Relaxed structures from a DFT study of Hf(NEtMe)4 adsorbed on amorphous Al2O3 with 7.2 OH per nm²

They can include metastable forms and reference structures, such as a clean host or a free molecule. Learned potentials proposed many of the starting structures, and made any amorphous part.

A slab (Al72C12H60HfN4O122), relaxed in r2SCAN+rVV10 with the first 104 atoms held:
271
Lattice="14.9465 0 0 -0.4733 14.8365 0 0 0 36" pbc="T T F"
H 10.179 3.767 5
H 2.469 11.185 5
H 1.038 0.044 5.199
H 8.275 7.462 5.199
H 3.041 3.541 5.731
H 10.277 10.959 5.731
O 0.355 0.411 5.761
O 10.582 3.503 5.829
O 7.592 7.829 5.761
O 2.872 10.921 5.829
H 12.92 3.476 6.071
H 5.21 10.895 6.071
O 3.419 3.941 6.52
O 10.655 11.36 6.52
H 5.532 0.909 6.611
H 12.769 8.327 6.611
O 12.959 4.206 6.703
H 6.51 6.627 6.696
O 5.249 11.624 6.703
H 13.746 14.045 6.696
O 0.907 3.279 6.923
O 9.609 5.759 6.856
O 8.144 10.697 6.923
O 1.899 13.177 6.856
O 2.869 1.349 7.008
O 5.553 1.782 7.013
O 10.105 8.767 7.008
O 12.79 9.2 7.013
O 9.796 0.95 7.106
Al 0.861 1.464 7.097
Al 9.611 2.621 7.104
O 7.967 3.343 7.13
Al 11.228 4.802 7.081
O 2.086 8.368 7.106
Al 8.097 8.883 7.097
Al 1.901 10.039 7.104
O 0.257 10.761 7.13
Al 3.518 12.22 7.081
O 6.423 5.827 7.281
O 13.659 13.245 7.281
Al 8.091 5.105 7.485
Al 0.382 12.523 7.485
Al 4.02 2.601 7.626
O 11.853 6.381 7.639
Al 11.257 10.019 7.626
O 4.143 13.8 7.639
O 14.057 1.818 7.656
O 6.348 9.236 7.656
Al 2.06 4.405 7.78
Al 10.14 7.227 7.85
Al 9.296 11.824 7.78
Al 2.43 14.646 7.85
Al 14.329 3.701 7.858
Al 6.62 11.12 7.858
O 3.364 5.818 8.201
O 10.601 13.236 8.201
Al 6.812 2.434 8.336
O 10.482 3.667 8.326
Al 14.049 9.853 8.336
O 2.772 11.086 8.326
Al 10.332 0.011 8.432
O 1.192 0.202 8.424
Al 2.622 7.429 8.432
O 8.428 7.62 8.424
O 5.396 3.583 8.509
O 0.506 5.039 8.528
Al 5.085 5.312 8.5
O 12.633 11.001 8.509
O 7.743 12.458 8.528
Al 12.322 12.73 8.5
O 2.82 3.28 8.972
O 10.057 10.698 8.972
Al 12.64 7.015 9.114
Al 4.93 14.433 9.114
O 6.635 0.832 9.174
Al 13.199 1.683 9.16
O 8.344 5.219 9.245
O 13.872 8.251 9.174
Al 5.489 9.102 9.16
O 0.634 12.637 9.245
O 11.574 0.961 9.329
O 3.864 8.38 9.329
O 13.266 3.426 9.36
O 5.556 10.844 9.36
O 3.74 0.205 9.503
O 10.977 7.623 9.503
O 8.234 2.634 9.619
O 0.524 10.053 9.619
Al 7.493 6.851 9.739
O 1.411 7.275 9.674
Al -0.216 14.27 9.739
O 8.648 14.694 9.674
Al 9.451 3.925 9.782
Al 1.741 11.344 9.782
O 5.783 6.028 9.955
O 13.02 13.446 9.955
O 13.334 5.786 10.122
O 5.624 13.205 10.122
Al 0.323 5.853 10.183
Al 7.559 13.271 10.183
O 14.385 0.993 10.252
O 6.675 8.411 10.252
Al 7.978 1.094 10.604
Al 0.268 8.512 10.604
Al 9.89 10.981 10.645
Al 2.664 3.524 10.655
Al 12.508 4.33 10.697
Al 4.809 11.743 10.708
O 3.002 11.919 10.937
O 10.701 4.462 10.956
Al 2.917 0.375 11.081
Al 11.038 0.917 11.079
Al 10.182 7.839 11.089
Al 3.345 8.346 11.078
O 1.127 4.373 11.185
O 8.627 6.932 11.208
O 8.361 11.81 11.209
O 0.885 14.34 11.22
O 3.99 4.337 11.531
O 11.245 11.764 11.5
O 9.541 1.704 11.569
O 2.815 2.051 11.554
O 0.139 6.926 11.619
O 1.848 9.131 11.561
O 4.662 9.462 11.646
O 10.064 9.529 11.584
O 7.393 14.334 11.615
O 12.347 2.038 11.666
Al 5.182 5.753 11.684
Al 12.414 13.181 11.682
O 6.591 1.661 11.756
O 13.905 9.136 11.797
Al 13.953 1.254 11.89
Al 6.25 8.66 11.9
O 3.72 6.925 12.06
O 10.933 14.334 12.061
O 11.396 7.225 12.179
O 6.642 4.759 12.307
O 13.895 12.213 12.349
O 3.569 14.522 12.271
O 12.688 4.536 12.507
O 6.232 7.063 12.529
O 5.035 11.951 12.496
O 13.431 14.5 12.516
Al 7.818 6.279 12.697
Al 0.078 13.731 12.726
Al 5.366 0.77 12.81
Al 6.635 3.091 12.801
Al 10.828 4.846 12.812
Al 12.67 8.233 12.789
Al 3.255 12.416 12.8
O 14.46 2.541 12.939
Al 0.676 3.854 12.865
Al 13.913 10.555 12.855
Al 7.888 11.307 12.895
O 6.806 9.924 12.956
Al 10.908 10.858 13.039
Al 3.694 3.494 13.107
Al 9.476 2.048 13.312
O 9.101 5.154 13.343
Al 0.341 6.903 13.323
Al 1.801 9.53 13.293
Al 7.538 14.291 13.313
Al 4.857 10.283 13.4
O 1.475 12.694 13.39
O 5.059 2.465 13.494
Al 12.557 2.792 13.456
O 10.791 3.169 13.546
O 12.315 9.902 13.51
O 3.098 10.674 13.495
H 8.672 4.24 13.649
H 1.091 11.771 13.677
O 8.064 2.922 13.781
O 2.064 3.168 13.76
O 0.105 5.223 13.797
O 0.409 10.418 13.816
O 9.289 10.572 13.783
O 9.468 0.331 13.885
Al 3.507 7.029 13.925
O 13.625 7.234 13.927
O 8.566 7.457 13.904
O 1.783 7.794 13.875
O 11.193 12.516 13.916
O 7.369 12.645 13.908
Al 10.713 14.398 13.922
O 5.906 14.662 13.903
O 1.187 0.072 13.971
O 3.995 5.135 13.95
Al 13.162 5.447 14.076
O 4.583 8.56 14.13
O 12.281 1.095 14.185
O 11.384 5.752 14.329
O 3.733 13.164 14.477
Al 8.771 9.063 14.592
Al 5.533 12.941 14.568
Al 1.642 1.665 14.67
Al 2.212 14.108 14.713
Al 9.87 6.53 14.843
O 13.122 3.8 14.938
H 4.038 5.107 14.923
H 11.215 12.457 14.887
O 5.423 11.118 14.953
H 12.436 1.032 15.136
H 4.81 8.51 15.068
O 3.126 0.908 15.25
H 13.959 3.438 15.3
O 10.291 8.315 15.297
H 6.218 10.673 15.318
O 3.583 6.782 15.709
H 2.882 11.03 15.734
O 10.781 14.132 15.708
O 0.44 2.29 15.789
O 7.606 9.564 15.781
H 10.903 8.627 15.961
H 7.212 0.473 16.097
H 5.483 0.625 16.238
H 2.848 7.104 16.23
H 10.063 14.495 16.226
H 0.003 1.638 16.338
O 9.197 5.905 16.297
H 1.455 12.467 16.326
H 7.612 12.516 16.294
O 1.854 13.342 16.358
H 9.314 4.983 16.517
H 7.391 8.933 16.471
N 5.718 13.465 16.532
H 3.256 9.572 16.62
C 6.352 0.103 16.659
C 2.745 10.543 16.698
H 1.674 10.327 16.842
H 3.104 0.851 16.887
H 4.228 2.92 16.856
C 6.93 12.785 17.107
H 6.034 10.835 17.402
Hf 3.742 13.3 17.502
H 6.493 0.391 17.707
H 7.465 13.519 17.72
H 2.766 3.322 17.758
N 3.322 11.331 17.782
H 0.669 14.758 17.806
N 3.132 0.597 17.908
C 3.805 3.001 17.86
C 6.635 11.558 17.948
H 1.306 1.64 18.228
H 7.577 11.08 18.225
C 1.732 0.642 18.37
H 4.349 3.778 18.399
H 4.96 1.361 18.636
C 3.915 1.664 18.58
H 4.162 9.651 18.702
H 1.705 9.296 18.911
H 6.092 11.816 18.855
C 3.52 10.507 18.968
H 1.677 0.394 19.43
N 4.253 13.534 19.455
H 6.277 14.007 19.451
H 3.563 1.744 19.613
C 2.229 9.974 19.585
H 4.066 11.091 19.707
H 2.188 13.249 19.743
H 1.551 10.793 19.834
C 5.449 13.96 20.161
C 3.092 13.473 20.322
H 5.779 0.149 20.542
H 2.45 9.422 20.501
H 2.922 14.425 20.849
H 5.987 12.033 21.023
H 3.17 12.681 21.076
C 5.859 13.071 21.334
H 6.808 13.42 21.747
H 5.123 13.097 22.138

A slab (Al72C12H60HfN4O122), relaxed in r2SCAN+rVV10 with the first 104 atoms held:
271
Lattice="14.9465 0 0 -0.4733 14.8365 0 0 0 36" pbc="T T F"
H 10.179 3.767 5
H 2.469 11.185 5
H 1.038 0.044 5.199
H 8.275 7.462 5.199
H 3.041 3.541 5.731
H 10.277 10.959 5.731
O 0.355 0.411 5.761
O 10.582 3.503 5.829
O 7.592 7.829 5.761
O 2.872 10.921 5.829
H 12.92 3.476 6.071
H 5.21 10.895 6.071
O 3.419 3.941 6.52
O 10.655 11.36 6.52
H 5.532 0.909 6.611
H 12.769 8.327 6.611
O 12.959 4.206 6.703
H 6.51 6.627 6.696
O 5.249 11.624 6.703
H 13.746 14.045 6.696
O 0.907 3.279 6.923
O 9.609 5.759 6.856
O 8.144 10.697 6.923
O 1.899 13.177 6.856
O 2.869 1.349 7.008
O 5.553 1.782 7.013
O 10.105 8.767 7.008
O 12.79 9.2 7.013
O 9.796 0.95 7.106
Al 0.861 1.464 7.097
Al 9.611 2.621 7.104
O 7.967 3.343 7.13
Al 11.228 4.802 7.081
O 2.086 8.368 7.106
Al 8.097 8.883 7.097
Al 1.901 10.039 7.104
O 0.257 10.761 7.13
Al 3.518 12.22 7.081
O 6.423 5.827 7.281
O 13.659 13.245 7.281
Al 8.091 5.105 7.485
Al 0.382 12.523 7.485
Al 4.02 2.601 7.626
O 11.853 6.381 7.639
Al 11.257 10.019 7.626
O 4.143 13.8 7.639
O 14.057 1.818 7.656
O 6.348 9.236 7.656
Al 2.06 4.405 7.78
Al 10.14 7.227 7.85
Al 9.296 11.824 7.78
Al 2.43 14.646 7.85
Al 14.329 3.701 7.858
Al 6.62 11.12 7.858
O 3.364 5.818 8.201
O 10.601 13.236 8.201
Al 6.812 2.434 8.336
O 10.482 3.667 8.326
Al 14.049 9.853 8.336
O 2.772 11.086 8.326
Al 10.332 0.011 8.432
O 1.192 0.202 8.424
Al 2.622 7.429 8.432
O 8.428 7.62 8.424
O 5.396 3.583 8.509
O 0.506 5.039 8.528
Al 5.085 5.312 8.5
O 12.633 11.001 8.509
O 7.743 12.458 8.528
Al 12.322 12.73 8.5
O 2.82 3.28 8.972
O 10.057 10.698 8.972
Al 12.64 7.015 9.114
Al 4.93 14.433 9.114
O 6.635 0.832 9.174
Al 13.199 1.683 9.16
O 8.344 5.219 9.245
O 13.872 8.251 9.174
Al 5.489 9.102 9.16
O 0.634 12.637 9.245
O 11.574 0.961 9.329
O 3.864 8.38 9.329
O 13.266 3.426 9.36
O 5.556 10.844 9.36
O 3.74 0.205 9.503
O 10.977 7.623 9.503
O 8.234 2.634 9.619
O 0.524 10.053 9.619
Al 7.493 6.851 9.739
O 1.411 7.275 9.674
Al -0.216 14.27 9.739
O 8.648 14.694 9.674
Al 9.451 3.925 9.782
Al 1.741 11.344 9.782
O 5.783 6.028 9.955
O 13.02 13.446 9.955
O 13.334 5.786 10.122
O 5.624 13.205 10.122
Al 0.323 5.853 10.183
Al 7.559 13.271 10.183
O 14.385 0.993 10.252
O 6.675 8.411 10.252
Al 7.978 1.094 10.604
Al 0.268 8.512 10.604
Al 2.659 3.532 10.643
Al 9.886 10.976 10.642
Al 12.509 4.328 10.7
Al 4.813 11.74 10.72
O 3.007 11.911 10.941
O 10.703 4.462 10.957
Al 2.93 0.382 11.085
Al 11.046 0.923 11.083
Al 10.179 7.831 11.086
Al 3.34 8.343 11.074
O 1.121 4.366 11.185
O 8.623 6.928 11.211
O 8.353 11.803 11.201
O 0.895 14.353 11.22
O 3.997 4.329 11.495
O 11.237 11.767 11.49
O 9.546 1.704 11.568
O 2.84 2.072 11.574
O 0.144 6.921 11.622
O 1.843 9.124 11.559
O 4.653 9.468 11.64
O 10.063 9.52 11.57
O 7.39 14.337 11.619
O 6.6 1.684 11.74
O 12.36 2.052 11.663
Al 5.18 5.743 11.683
Al 12.42 13.177 11.689
O 13.882 9.124 11.772
Al 13.951 1.247 11.896
Al 6.236 8.658 11.901
O 3.721 6.918 12.047
O 10.956 14.345 12.067
O 11.386 7.206 12.178
O 3.618 14.527 12.218
O 6.635 4.755 12.319
O 13.892 12.203 12.33
O 12.695 4.532 12.514
O 6.23 7.06 12.528
O 5.029 11.944 12.53
O 13.459 14.496 12.534
Al 7.815 6.279 12.702
Al 0.102 13.716 12.725
Al 5.406 0.75 12.756
Al 6.629 3.089 12.817
Al 10.827 4.852 12.813
Al 12.663 8.222 12.777
Al 13.9 10.543 12.833
Al 3.232 12.406 12.809
Al 0.67 3.862 12.865
Al 7.884 11.294 12.883
O 14.489 2.512 12.971
Al 3.671 3.432 13.042
O 6.777 9.928 12.97
Al 10.911 10.86 13.028
Al 9.471 2.044 13.312
O 9.098 5.153 13.344
Al 0.343 6.903 13.328
Al 1.792 9.516 13.293
Al 7.555 14.277 13.321
Al 4.839 10.269 13.412
O 1.455 12.649 13.363
O 5.043 2.425 13.494
Al 12.552 2.797 13.468
O 10.79 3.165 13.542
O 12.304 9.888 13.497
O 3.093 10.653 13.5
H 8.672 4.242 13.652
H 1.066 11.742 13.667
O 8.06 2.916 13.787
O 2.046 3.143 13.764
O 0.104 5.223 13.802
O 0.383 10.372 13.79
O 9.293 10.565 13.755
O 9.488 0.323 13.877
O 3.977 5.082 13.892
Al 3.508 6.995 13.91
O 13.622 7.233 13.921
O 8.559 7.459 13.915
O 1.797 7.779 13.871
O 11.219 12.509 13.899
O 7.338 12.621 13.882
Al 10.732 14.397 13.939
O 5.924 14.679 13.894
O 1.27 0.052 13.968
Al 13.159 5.452 14.085
O 4.597 8.539 14.122
O 12.31 1.102 14.186
O 11.378 5.759 14.334
O 3.707 13.176 14.446
Al 5.513 12.959 14.534
Al 1.507 1.668 14.629
Al 8.769 9.072 14.59
O 13.108 3.811 14.942
H 4.028 5.044 14.864
Al 9.86 6.529 14.859
H 11.31 12.436 14.865
Al 2.15 13.963 14.865
H 12.783 0.935 15.01
H 5.029 8.388 14.972
O 5.364 11.078 15.065
O 3.035 0.932 15.293
O 10.255 8.32 15.341
H 6.234 10.633 15.292
H 13.91 3.426 15.352
H 3.804 1.297 15.73
O 3.617 6.673 15.667
O 7.558 9.68 15.672
H 3.111 9.808 15.709
O 10.803 14.062 15.693
O 0.327 2.22 15.783
H 5.985 0.551 15.976
H 10.908 8.649 15.957
H 1.433 10.213 16.057
O 9.179 5.882 16.297
H 3.063 7.188 16.252
O 1.542 13.334 16.343
H 7.911 13.825 16.33
H 10.444 14.701 16.306
N 5.813 13.341 16.438
H 9.315 4.964 16.523
H 7.368 9.349 16.55
C 2.382 9.907 16.512
H 7.545 12.118 16.459
H 0.242 1.75 16.614
H 1.885 12.486 16.655
C 7.228 13.107 16.8
C 5.362 14.711 16.826
H 2.218 8.91 16.957
H 4.283 14.654 17.007
H 4.63 8.714 17.233
N 2.859 10.833 17.526
Hf 4.775 11.615 17.507
H 6.202 8.041 17.618
H 7.555 0.74 17.838
H 0.061 10.733 17.795
H 7.386 13.174 17.884
C 6.51 0.5 18.038
C 5.415 8.716 17.996
N 5.949 10.075 18.125
H 6.004 1.438 18.276
H 0.578 12.306 18.395
H 2.855 13.588 18.445
H 7.895 9.338 18.523
C 0.6 11.236 18.6
C 2.03 10.719 18.733
H 7.69 11.075 18.76
C 7.192 10.111 18.874
H 5.989 14.693 18.916
H 1.987 9.654 19.014
H 4.452 7.127 19.093
N 4.583 12.646 19.231
C 4.844 8.129 19.281
C 3.475 13.583 19.348
H 0.057 11.047 19.529
H 3.831 14.609 19.52
H 2.53 11.233 19.553
H 4.034 8.757 19.654
H 7.046 9.935 19.948
H 5.606 8.049 20.058
H 6.376 12.222 20.221
H 2.809 13.325 20.182
C 5.364 12.562 20.457
H 5.474 13.569 20.888
H 4.718 10.608 21.11
C 4.764 11.626 21.501
H 3.752 11.929 21.776
H 5.369 11.621 22.41

A slab (Al72C12H60HfN4O122), relaxed in r2SCAN+rVV10 with the first 104 atoms held:
271
Lattice="14.9465 0 0 -0.4733 14.8365 0 0 0 36" pbc="T T F"
H 10.179 3.767 5
H 2.469 11.185 5
H 1.038 0.044 5.199
H 8.275 7.462 5.199
H 3.041 3.541 5.731
H 10.277 10.959 5.731
O 0.355 0.411 5.761
O 10.582 3.503 5.829
O 7.592 7.829 5.761
O 2.872 10.921 5.829
H 12.92 3.476 6.071
H 5.21 10.895 6.071
O 3.419 3.941 6.52
O 10.655 11.36 6.52
H 5.532 0.909 6.611
H 12.769 8.327 6.611
O 12.959 4.206 6.703
H 6.51 6.627 6.696
O 5.249 11.624 6.703
H 13.746 14.045 6.696
O 0.907 3.279 6.923
O 9.609 5.759 6.856
O 8.144 10.697 6.923
O 1.899 13.177 6.856
O 2.869 1.349 7.008
O 5.553 1.782 7.013
O 10.105 8.767 7.008
O 12.79 9.2 7.013
O 9.796 0.95 7.106
Al 0.861 1.464 7.097
Al 9.611 2.621 7.104
O 7.967 3.343 7.13
Al 11.228 4.802 7.081
O 2.086 8.368 7.106
Al 8.097 8.883 7.097
Al 1.901 10.039 7.104
O 0.257 10.761 7.13
Al 3.518 12.22 7.081
O 6.423 5.827 7.281
O 13.659 13.245 7.281
Al 8.091 5.105 7.485
Al 0.382 12.523 7.485
Al 4.02 2.601 7.626
O 11.853 6.381 7.639
Al 11.257 10.019 7.626
O 4.143 13.8 7.639
O 14.057 1.818 7.656
O 6.348 9.236 7.656
Al 2.06 4.405 7.78
Al 10.14 7.227 7.85
Al 9.296 11.824 7.78
Al 2.43 14.646 7.85
Al 14.329 3.701 7.858
Al 6.62 11.12 7.858
O 3.364 5.818 8.201
O 10.601 13.236 8.201
Al 6.812 2.434 8.336
O 10.482 3.667 8.326
Al 14.049 9.853 8.336
O 2.772 11.086 8.326
Al 10.332 0.011 8.432
O 1.192 0.202 8.424
Al 2.622 7.429 8.432
O 8.428 7.62 8.424
O 5.396 3.583 8.509
O 0.506 5.039 8.528
Al 5.085 5.312 8.5
O 12.633 11.001 8.509
O 7.743 12.458 8.528
Al 12.322 12.73 8.5
O 2.82 3.28 8.972
O 10.057 10.698 8.972
Al 12.64 7.015 9.114
Al 4.93 14.433 9.114
O 6.635 0.832 9.174
Al 13.199 1.683 9.16
O 8.344 5.219 9.245
O 13.872 8.251 9.174
Al 5.489 9.102 9.16
O 0.634 12.637 9.245
O 11.574 0.961 9.329
O 3.864 8.38 9.329
O 13.266 3.426 9.36
O 5.556 10.844 9.36
O 3.74 0.205 9.503
O 10.977 7.623 9.503
O 8.234 2.634 9.619
O 0.524 10.053 9.619
Al 7.493 6.851 9.739
O 1.411 7.275 9.674
Al -0.216 14.27 9.739
O 8.648 14.694 9.674
Al 9.451 3.925 9.782
Al 1.741 11.344 9.782
O 5.783 6.028 9.955
O 13.02 13.446 9.955
O 13.334 5.786 10.122
O 5.624 13.205 10.122
Al 0.323 5.853 10.183
Al 7.559 13.271 10.183
O 14.385 0.993 10.252
O 6.675 8.411 10.252
Al 7.978 1.094 10.604
Al 0.268 8.512 10.604
Al 2.665 3.556 10.642
Al 12.51 4.338 10.694
Al 9.865 10.907 10.665
Al 4.812 11.747 10.698
O 10.703 4.447 10.968
O 3.006 11.877 10.957
Al 2.945 0.413 11.086
Al 11.036 0.926 11.063
Al 10.106 7.816 11.06
Al 3.368 8.348 11.093
O 1.12 4.37 11.189
O 8.604 6.826 11.207
O 8.372 11.861 11.178
O 0.91 14.368 11.221
O 9.598 9.412 11.435
O 4.003 4.348 11.506
O 11.239 11.658 11.527
O 9.546 1.722 11.559
O 2.835 2.101 11.578
O 0.145 6.922 11.617
O 1.861 9.124 11.572
O 7.353 14.357 11.604
O 12.361 2.007 11.708
Al 5.19 5.763 11.688
O 4.696 9.453 11.691
O 6.632 1.704 11.776
O 13.898 9.129 11.797
Al 12.397 13.149 11.759
Al 13.97 1.23 11.892
Al 6.317 8.671 11.903
O 10.93 14.343 12.009
O 3.726 6.923 12.073
O 11.348 7.331 12.187
O 3.663 14.603 12.192
O 13.95 12.202 12.283
O 6.63 4.768 12.354
O 12.696 4.503 12.502
O 6.238 7.077 12.537
O 5.017 11.943 12.509
O 13.466 14.495 12.555
Al 7.814 6.271 12.718
Al 0.112 13.713 12.714
Al 5.426 0.781 12.785
Al 6.641 3.108 12.848
Al 10.821 4.791 12.823
Al 12.641 8.28 12.812
Al 13.936 10.56 12.824
Al 7.99 11.267 12.83
Al 3.158 12.291 12.807
Al 0.674 3.844 12.866
O 14.492 2.491 12.98
Al 3.675 3.438 13.044
O 6.85 9.929 12.984
Al 9.469 2.043 13.301
Al 0.325 6.897 13.32
Al 1.797 9.484 13.314
Al 11.07 11.161 13.254
Al 7.573 14.286 13.293
O 9.105 5.145 13.381
O 1.438 12.613 13.362
O 5.057 2.447 13.515
Al 12.563 2.742 13.477
O 12.347 9.963 13.542
Al 4.873 10.2 13.463
O 3.115 10.602 13.541
O 10.801 3.132 13.567
H 8.676 4.24 13.705
H 1.024 11.697 13.678
O 9.486 0.326 13.836
O 8.071 2.916 13.821
O 2.054 3.137 13.772
O 0.095 5.213 13.791
O 0.406 10.381 13.816
O 9.424 10.65 13.757
O 7.377 12.613 13.788
O 3.957 5.086 13.924
Al 3.501 6.981 13.934
O 13.607 7.231 13.914
O 8.576 7.472 13.907
O 1.779 7.759 13.884
O 11.537 12.731 13.853
Al 10.785 14.352 13.873
O 5.928 14.628 13.92
O 1.307 0.037 13.976
Al 13.162 5.435 14.056
Al 5.49 12.838 14.088
O 4.597 8.513 14.198
O 12.272 1.045 14.296
O 11.393 5.729 14.298
O 3.723 13.164 14.347
Al 8.874 9.103 14.526
Al 1.545 1.656 14.642
Al 9.894 6.541 14.815
Al 2.203 13.952 14.841
O 13.123 3.782 14.934
H 3.981 5.035 14.896
O 5.45 11.195 14.948
H 4.789 8.435 15.141
O 10.387 8.318 15.201
O 3.08 0.909 15.297
H 12.353 1.116 15.265
H 13.945 3.41 15.321
H 6.286 10.827 15.304
O 3.562 6.702 15.708
H 14.153 12.291 15.7
H 11.815 12.593 15.694
O 10.29 14.087 15.677
H 9.415 14.493 15.723
O 0.397 2.256 15.798
H 11.04 8.637 15.822
O 7.781 9.693 15.754
H 13.635 13.983 15.806
H 3.774 1.247 15.861
O 9.271 5.957 16.308
H 2.877 7.089 16.252
H 12.639 10.56 16.279
C 13.646 13.026 16.334
O 1.623 13.281 16.322
H 11.305 2.98 16.41
H 7.527 9.067 16.436
H 10.093 1.695 16.539
H 0.225 1.766 16.603
H 9.389 5.041 16.555
H 10.136 10.872 16.59
H 2.006 12.446 16.59
N 12.262 12.599 16.624
H 7.255 13.542 16.868
H 8.552 12.377 17.047
C 10.872 2.232 17.085
C 12.23 11.191 17.081
H 7.84 1.46 17.219
H 14.231 13.135 17.243
C 10.818 10.774 17.438
H 13.287 2.869 17.542
N 11.901 1.314 17.592
C 7.992 13.144 17.583
Hf 10.886 14.171 17.733
H 10.786 9.735 17.776
H 10.38 2.773 17.908
H 12.892 11.086 17.94
H 6.665 0.364 17.953
H 14.494 0.604 17.991
N 8.869 14.178 18.108
C 7.494 1.04 18.166
C 12.938 2.103 18.25
H 10.429 11.378 18.266
H 7.427 12.643 18.383
C 14.125 1.301 18.752
H 7.105 1.856 18.779
C 8.629 0.33 18.903
H -0.007 1.972 19.03
H 12.501 2.664 19.093
H 13.588 12.582 19.09
H 9.344 1.088 19.238
N 11.806 13.579 19.482
H 13.866 0.697 19.62
H 7.748 14.699 19.816
C 12.957 12.833 19.944
H 12.007 10.887 20.123
H 10.84 0.09 20.257
H 13.577 13.479 20.589
C 11.11 14.201 20.602
C 12.624 11.56 20.721
H 13.539 11.033 21.001
H 10.572 13.484 21.234
H 11.813 14.755 21.244
H 12.08 11.784 21.64
